Relaxed structures: Sc3Al on amorphous ZrO2

The learned potential PET-MAD made the oxide and the electrode by melting and quenching. DFT then relaxed the atoms toward forces of 0.1 eV/Å.

A periodic stack of oxide and electrode (Al13O84Sc40Zr42), relaxed in r2SCAN:
179
Lattice="10.5 0 0 0 10.5 0 0 0 25.2041" pbc="T T T"
Zr 4.616 0.047 0.107
Zr 7.118 8.488 0.166
Zr 8.5 1.808 0.387
Zr 4.252 3.486 0.601
O 8.129 3.847 0.939
O 2.446 2.692 1.003
O 7.52 10.491 0.952
O 0.422 4.902 1.148
O 6.465 6.666 1.104
O 5.327 8.933 1.121
O 10.412 2.423 1.205
O 2.809 10.394 1.154
Zr 10.337 6.814 1.281
O 5.188 1.619 1.401
O 2.909 7.493 1.48
O 8.739 8.3 1.563
O 0.524 10.403 1.939
O 4.56 4.849 2.065
Zr 4.62 7.085 2.202
Zr 9.006 10.043 2.468
Zr 1.642 1.73 2.552
O 8.372 1.673 2.55
Zr 9.463 3.827 2.596
Zr 2.211 8.996 2.755
O 9.236 5.892 2.86
O 0.645 7.708 2.946
Zr 6.203 1.157 3.108
O 4.228 8.744 3.375
O 3.358 2.575 3.562
O 0.612 3.041 3.648
O 7.233 9.933 3.615
O 6.241 3 3.734
O 2.076 0.299 4.057
O 3.675 6.264 4.109
Zr 4.442 4.374 4.157
O 9.688 9.337 4.351
Zr 9.794 7.129 4.468
O 8.936 3.782 4.621
O 4.907 0.575 4.703
O 2.261 8.443 4.938
O 6.13 5.24 4.955
O 0.495 5.672 5.165
Zr 4.206 9.253 5.345
Zr 3.27 1.8 5.474
Zr 7.842 9.671 5.542
Zr 7.179 3.337 5.577
O 2.646 4.14 5.591
Zr 0.329 3.64 5.668
O 7.662 1.284 5.78
Zr 2.322 6.466 5.8
O 8.399 7.509 5.921
Zr 0.967 9.902 5.882
O 4.914 3.083 6.002
O 6.055 8.621 6.064
O 1.203 1.78 6.192
O 2.997 10.475 6.537
Zr 6.511 6.446 6.667
O 9.537 9.944 6.771
O 7.67 4.796 6.929
O 4.295 6.081 6.87
O 9.608 2.944 7.225
Sc 3.816 4.141 7.397
Sc 8.655 1.088 7.665
Sc 9.54 8.023 7.75
Sc 6.034 9.204 8.134
Sc 0.884 2.259 8.374
Sc 8.687 4.377 8.616
Sc 3.063 10.293 8.585
Al 1.234 5.237 8.723
Sc 3.974 6.942 8.754
Sc 5.831 1.469 9.52
Al 0.237 10.096 9.58
Al 5.681 4.514 9.788
Sc 7.024 7.019 9.856
Al 8.194 9.607 10.038
Sc 3.211 3.189 10.274
Sc 8.683 1.853 10.683
Al 4.989 8.89 10.678
Sc 9.999 6.986 10.844
Al 2.362 5.852 10.973
Al 1.337 1.222 11.292
Sc 2.231 8.773 11.333
Sc 0.238 3.983 11.528
Al 7.855 4.82 11.644
Al 3.942 0.621 11.801
Sc 5.737 2.929 12.216
Sc 4.988 6.098 12.321
Sc 6.798 10.456 12.378
Sc 9.838 10.034 12.513
Al 7.717 7.674 12.662
Al 2.824 4.014 12.978
Sc 1.445 6.76 13.437
Sc 8.831 2.517 13.63
Sc 4.519 8.82 13.739
Al 9.181 5.66 13.828
Al 1.141 2.092 13.879
Sc 1.976 9.935 14.189
Sc 4.212 1.755 14.502
Sc 6.754 4.194 14.875
Sc 9.579 8.347 15.005
Sc 6.423 7.149 15.247
Sc 3.923 5.088 15.343
Sc 0.874 4.444 15.369
Sc 7.435 0.149 15.542
Sc 2.336 7.471 16.221
Sc 0.405 0.552 16.553
Sc 8.836 5.855 16.763
Sc 4.168 10.035 16.775
Sc 9.006 2.851 16.915
Sc 2.812 2.573 17.181
Sc 5.905 2.02 17.359
Sc 5.811 5.346 17.803
Sc 6.673 8.503 17.848
Sc 10.419 8.426 18.136
O 4.009 1.136 18.157
O 1.792 7.387 18.183
O 9.863 6.329 18.451
Zr 8.421 0.389 18.597
O 0.285 0.005 18.741
Zr 1.247 5.327 18.75
O 4.827 9.098 18.697
O 5.373 3.557 18.767
O 8.369 8.732 18.885
O 2.312 3.368 19.029
O 8.976 2.469 19.055
Zr 3.637 7.355 19.208
O 6.518 1.195 19.384
Zr 0.491 2.32 19.356
Zr 7.23 3.218 19.817
O 5.141 6.076 19.801
Zr 4.723 0.331 19.946
Zr 3.944 4.265 20.076
Zr 8.82 7.019 20.094
O 10.468 8.247 20.323
O 0.143 4.216 20.377
O 7.881 5.129 20.437
O 2.538 5.784 20.495
O 2.667 8.63 20.657
Zr 0.988 9.932 20.688
O 2.777 0.69 20.808
O 7.1 7.646 21.06
O 0.203 1.374 21.224
O 5.655 4.053 21.388
O 5.061 9.32 21.407
O 8.228 10.436 21.356
O 8.13 2.63 21.633
O 5.098 1.547 21.678
O 3 3.533 21.846
Zr 6.298 5.982 21.911
O 9.471 6.435 22.006
Zr 9.463 4.316 22.06
Zr 6.963 9.252 22.283
O 4.307 6.564 22.502
Zr 3.529 8.45 22.47
Zr 3.126 1.666 22.571
Zr 9.357 0.983 22.707
Zr 2.484 5.422 22.693
O 0.415 9.733 22.746
O 1.803 7.347 22.947
Zr 6.243 2.763 22.959
O 7.573 4.679 23.042
O 0.638 4.852 23.258
Zr 10.201 7.768 23.343
O 8.482 8.92 23.65
O 6.641 7.026 23.702
O 7.46 1.443 23.839
O 9.678 2.902 23.758
O 3.118 10.011 23.763
O 1.591 1.671 23.917
O 5.845 9.615 23.96
O 4.504 1.911 24.133
O 2.919 4.461 24.475
O 5.752 4.091 24.559
O 9.809 0.48 24.741
O 9.126 6.5 24.809
Zr 0.948 3.511 24.883
Zr 1.191 10.284 24.906
Zr 7.347 5.387 25
O 0.605 8.307 25.164

A periodic stack of oxide and electrode (Al13O84Sc40Zr42), relaxed in r2SCAN:
179
Lattice="10.5 0 0 0 10.5 0 0 0 25.1049" pbc="T T T"
O 4.64 0.083 0.047
Zr 8.183 2.516 0.04
O 4.215 3.421 0.033
Zr 3.502 8.972 0.006
Zr 8.349 9.433 0.041
Zr 2.088 5.876 0.055
O 0.909 1.136 0.482
O 4.287 6.9 0.587
Zr 2.346 2.601 0.737
O 6.278 1.972 0.786
O 8.747 0.798 0.934
O 6.628 4.861 0.915
O 8.042 7.157 1.054
O 2.134 7.73 1.218
O 6.696 9.4 1.307
Zr 8.78 5.329 1.578
O 2.367 4.482 1.691
O 0.107 6.104 1.67
Zr 5.223 3.703 1.839
O 9.57 9.165 1.802
O 8.943 3.184 1.929
O 3.864 1.745 2.006
Zr 5.636 0.415 2.202
Zr 10.345 0.695 2.221
O 4.033 9.357 2.284
Zr 0.516 7.869 2.649
O 1.404 2.211 2.726
O 5.995 7.246 2.708
Zr 3.893 7.31 2.685
Zr 7.633 8.454 3
O 1.273 9.913 3.044
O 4.552 5.171 3.101
O 6.279 2.655 3.267
O 7.814 5.086 3.497
O 7.173 10.336 3.589
Zr 2.832 0.837 3.707
Zr 1.868 4.08 3.717
O 2.028 6.718 3.665
Zr 8.564 3.156 3.947
O 9.383 7.646 3.882
O 9.696 1.367 4.025
O 4.777 0.539 4.321
O 3.286 2.8 4.388
O 10.406 4.118 4.361
Zr 6.108 5.953 4.431
O 4.342 7.264 4.767
O 6.928 8.072 5.044
Zr 5.413 2.41 5.245
O 7.613 2.209 5.504
O 1.886 0.572 5.568
O 2.145 4.744 5.729
Zr 2.508 6.762 5.726
O 5.454 4.423 5.755
Zr 6.945 10.367 5.793
Zr 10.391 0.852 6.004
Zr 8.836 7.613 6.026
O 9.083 9.767 5.954
O 0.435 6.985 6.124
O 8.453 5.594 6.399
Sc 10.479 4.886 6.457
Sc 5.176 7.949 6.54
O 2.85 8.513 6.705
O 10.163 2.779 6.833
O 4.034 1.956 6.869
Sc 3.523 3.958 7.142
O 5.226 9.952 7.213
Zr 3.016 10.498 7.255
Sc 6.639 5.24 7.393
Sc 8.117 2.387 7.554
Sc 1.062 8.025 7.89
Sc 8.834 9.91 8.196
Sc 5.406 1.405 8.291
Sc 0.565 2.653 8.756
Al 4.294 6.236 9.035
Sc 6.223 9.048 9.06
Sc 9.037 7.114 9.263
Sc 1.288 5.739 9.787
Sc 0.651 10.131 9.81
Al 8.97 4.342 9.906
Sc 6.144 3.737 10.023
Al 3.28 3.786 9.956
Sc 2.96 1.09 10.495
Sc 3.575 8.653 10.62
Sc 8.763 1.636 10.811
Sc 6.639 6.609 10.983
Al 8.476 9.134 11.362
Sc 5.863 0.663 11.491
Sc 1.064 3.475 11.853
Sc 3.61 5.863 12.026
Sc 0.947 7.921 12.194
Sc 9.344 5.741 12.324
Al 4.213 2.966 12.403
Sc 7.123 3.417 12.823
Sc 0.237 0.366 12.936
Sc 5.765 8.563 13.204
Sc 3.195 10.445 13.433
Al 7.88 0.578 13.53
Al 7.035 6.066 13.978
Sc 9.908 2.867 14.319
Sc 8.867 8.306 14.343
Al 2.382 3.089 14.42
Al 3.389 7.486 14.493
Sc 4.669 4.801 14.83
Sc 0.85 5.747 14.752
Sc 5.394 1.803 14.866
Al 1.194 8.8 15.008
Al 6.543 9.863 15.645
Al 1.467 0.999 15.725
Sc 7.593 4.158 16.105
Sc 9.072 0.572 16.251
Sc 5.856 7.237 16.31
Sc 3.77 9.79 16.504
Sc 0.404 3.395 17.128
Sc 3.455 3.017 17.177
Sc 2.766 6.763 17.307
Al 0.843 9.631 17.481
Zr 6.37 1.56 17.875
O 8.268 0.711 18.127
O 7.32 3.617 18.144
Sc 10.326 7.034 18.125
O 3.485 4.976 18.327
O 5.838 6.782 18.309
Zr 5.521 4.852 18.745
O 4.824 2.732 18.787
O 0.597 0.024 19.117
O 1.654 6.809 19.133
Zr 5.598 8.692 19.146
O 0.164 3.319 19.186
O 7.789 8.452 19.172
O 5.572 0.238 19.301
O 9.342 5.674 19.373
Zr 1.803 4.756 19.526
Zr 9.091 10.052 19.603
Zr 8.631 3.688 19.811
Zr 1.949 8.917 20.031
O 2.899 0.441 20.239
Zr 1.109 1.623 20.318
O 7.049 5.18 20.288
O 3.963 8.326 20.307
O 10.058 8.239 20.441
O 9.363 1.591 20.536
O 2.734 3.041 20.524
Zr 8.213 6.981 20.547
Zr 4.474 1.626 20.555
O 6.781 2.531 20.747
O 4.573 5.272 20.897
O 6.267 7.742 21.23
O 7.843 10.088 21.358
O 1.081 4.78 21.641
O 0.833 10.127 21.675
O 2.077 7.625 21.752
O 8.65 3.97 21.872
Zr 4.066 6.941 21.936
Zr 6.232 4.286 22.017
Zr 8.024 1.506 22.144
O 5.167 0.542 22.242
O 1.04 2.222 22.231
O 4.561 3.025 22.319
O 9.236 6.675 22.31
Zr 2.576 3.663 22.643
Zr 0.295 8.147 22.577
Zr 6.285 9.327 22.597
Zr 10.086 4.926 23.07
O 6.016 5.759 23.322
O 3.147 5.623 23.395
O 4.599 8.293 23.436
Zr 0.867 0.654 23.543
O 6.856 2.828 23.473
O 9.423 1.828 23.62
O 7.231 0.28 23.831
O 9.9 9.508 23.833
O 2.813 1.773 23.906
O 0.603 6.602 23.997
O 7.235 8.153 23.953
O 1.985 9.42 24.008
Zr 5.064 1.736 24.071
O 1.321 4.019 24.384
O 8.998 4.487 24.778
Zr 6.249 6.69 25.08

A periodic stack of oxide and electrode (Al13O84Sc40Zr42), relaxed in r2SCAN:
179
Lattice="10.5 0 0 0 10.5 0 0 0 25.1635" pbc="T T T"
O 4.619 2.183 0.077
Zr 9.026 8.549 0.149
Zr 6.921 5.438 0.166
O 2.613 0.229 0.448
Zr 3.741 6.867 0.532
O 4.843 8.688 0.638
O 1.05 2.413 0.7
O 8.742 1.551 0.785
Zr 9.381 3.55 0.761
O 7.433 7.341 0.936
O 1.983 7.832 0.972
O 0.083 9.974 1.02
O 5.165 5.541 1.153
Zr 6.531 2.024 1.445
O 9.881 7.278 1.55
O 0.51 4.628 1.631
O 8.187 9.589 1.836
O 3.227 3.461 1.975
O 8.164 4.875 1.963
Zr 1.93 9.582 1.971
Zr 6.299 9.008 2.087
O 5.267 0.433 2.155
Zr 1.064 6.388 2.373
Zr 9.474 0.617 2.497
Zr 1.376 2.981 2.697
O 3.198 6.464 2.74
O 9.767 2.761 2.919
O 5.888 3.422 2.906
Zr 8.352 6.659 2.933
O 1.113 0.863 3.06
O 6.333 7.339 3.194
O 7.634 1.362 3.328
O 3.543 9.371 3.26
Zr 4.215 4.657 3.379
O 1.15 8.293 3.51
Zr 7.899 3.469 3.647
O 10.198 6.09 3.881
O 2.002 4.437 3.996
O 6.493 9.672 4.093
Zr 4.711 0.305 4.262
O 9.671 10.313 4.445
O 7.497 5.361 4.52
Zr 3.074 7.879 4.684
O 8.46 7.887 4.652
O 3.047 1.238 4.917
O 4.595 6.461 4.992
O 4.431 3.816 5.242
Zr 7.787 0.462 5.343
Zr 1.022 0.556 5.278
Zr 6.443 7.788 5.261
Zr 10.407 7.83 5.278
O 1.683 6.722 5.544
O 4.556 9.085 5.616
O 8.028 2.541 5.846
O 0.964 2.611 5.835
Zr 0.869 4.799 5.781
O 1.683 9.241 5.864
O 5.756 1.027 5.975
Sc 3.094 2.655 6.434
Zr 8.167 4.771 6.433
O 9.793 6.092 6.41
O 7.179 9.334 6.622
Zr 4.782 5.289 6.733
O 6.584 6.553 6.879
O 2.637 4.653 6.984
Sc 9.759 2.244 7.095
O 10.19 8.38 7.31
Sc 5.207 9.934 7.415
O 6.394 4.229 7.474
Sc 6.562 2.258 7.675
Sc 1.565 9.005 7.951
Sc 8.678 9.536 8.05
Sc 9.919 6.578 8.408
Sc 2.474 5.461 8.869
Sc 6.905 5.963 8.951
Sc 1.238 1.442 9.339
Al 4.455 7.583 9.332
Al 9.223 3.885 9.44
Al 8.695 1.237 9.736
Sc 4.121 2.131 9.792
Al 3.252 9.788 10.205
Sc 6.125 10.088 10.29
Al 8.443 7.926 10.501
Sc 0.294 9.513 10.928
Sc 4.833 4.981 11.079
Al 0.454 6.597 11.076
Sc 6.967 2.769 11.496
Sc 1.856 4.085 11.534
Sc 8.523 5.335 11.9
Sc 3.112 7.299 11.901
Sc 10.003 2.416 12.018
Sc 2.115 0.809 12.307
Sc 8.056 10.416 12.348
Sc 6.451 7.418 12.587
Sc 4.318 2.493 13.032
Sc 4.769 9.864 13.115
Al 9.517 8.051 13.168
Sc 0.575 5.741 13.928
Al 3.36 5.086 13.994
Al 1.53 2.931 14.301
Sc 1.894 8.559 14.275
Sc 6.129 4.579 14.407
Sc 10.185 0.229 14.495
Sc 9.053 3.233 14.684
Al 8.325 6.261 14.692
Sc 6.622 1.39 14.832
Al 4.564 7.286 14.857
Al 7.497 9.053 14.932
Al 3.013 0.684 15.068
Sc 9.967 8.033 16.223
Sc 4.027 3.116 16.411
Sc 5.054 9.713 16.431
Sc 2.419 6.209 16.714
Sc 1.019 1.887 16.889
Sc 9.755 5.197 17.028
Sc 6.883 6.904 17.092
Sc 2.004 9.309 17.329
Sc 7.321 3.216 17.436
Sc 8.446 10.321 17.479
O 2.753 2.567 18.109
O 7.567 5.152 18.095
O 10.379 9.17 18.055
O 4.111 9.415 18.271
O 3.288 5.191 18.478
O 1.996 7.508 18.451
O 5.572 7.118 18.708
Zr 3.657 0.862 18.878
Zr 1.661 3.999 19.144
Zr 5.384 4.94 19.101
O 0.021 5.283 19.061
O 7.713 0.012 19.299
O 8.002 2.927 19.43
Zr 0.023 7.514 19.357
Zr 6.102 9.124 19.5
Zr 0.485 0.379 19.663
Zr 3.66 7.079 19.682
Zr 8.563 4.945 19.968
O 5.282 0.433 20.16
O 0.648 2.289 20.296
O 5.311 3.175 20.369
O 2.419 0.005 20.465
Zr 6.89 1.638 20.507
O 6.792 5.338 20.741
O 10.263 9.22 20.681
O 9.333 6.749 21.015
O 4.578 8.417 20.967
O 2.014 4.331 21.125
O 4.285 5.659 21.171
O 7.102 8.435 21.203
O 2.11 7.354 21.37
O 9.378 4.154 21.714
O 8.098 0.524 21.895
Zr 2.813 9.219 21.999
Zr 5.633 4.239 22.119
Zr 8.824 9.082 22.136
Zr 0.656 3.158 22.152
O 6.807 2.599 22.437
Zr 2.793 5.708 22.648
Zr 5.775 7.947 22.752
Zr 9.668 5.871 22.902
O 3.969 4.044 23.227
O 0.891 5.025 23.21
O 4.529 9.79 23.162
O 1.484 9.971 23.214
O 6.299 5.944 23.426
O 1.95 2.209 23.456
O 9.844 7.793 23.54
O 3.839 7.286 23.561
O 7.364 8.578 23.745
Zr 7.978 1.469 23.765
O 9.85 2.393 23.767
O 9.331 10.282 23.959
Zr 0.695 0.761 24.5
O 8.917 5.243 24.613
Zr 4.571 0.132 24.979
O 6.597 0.539 24.952
Zr 2.976 3.275 24.978
O 2.706 5.323 24.956
O 7.231 3.365 25.107
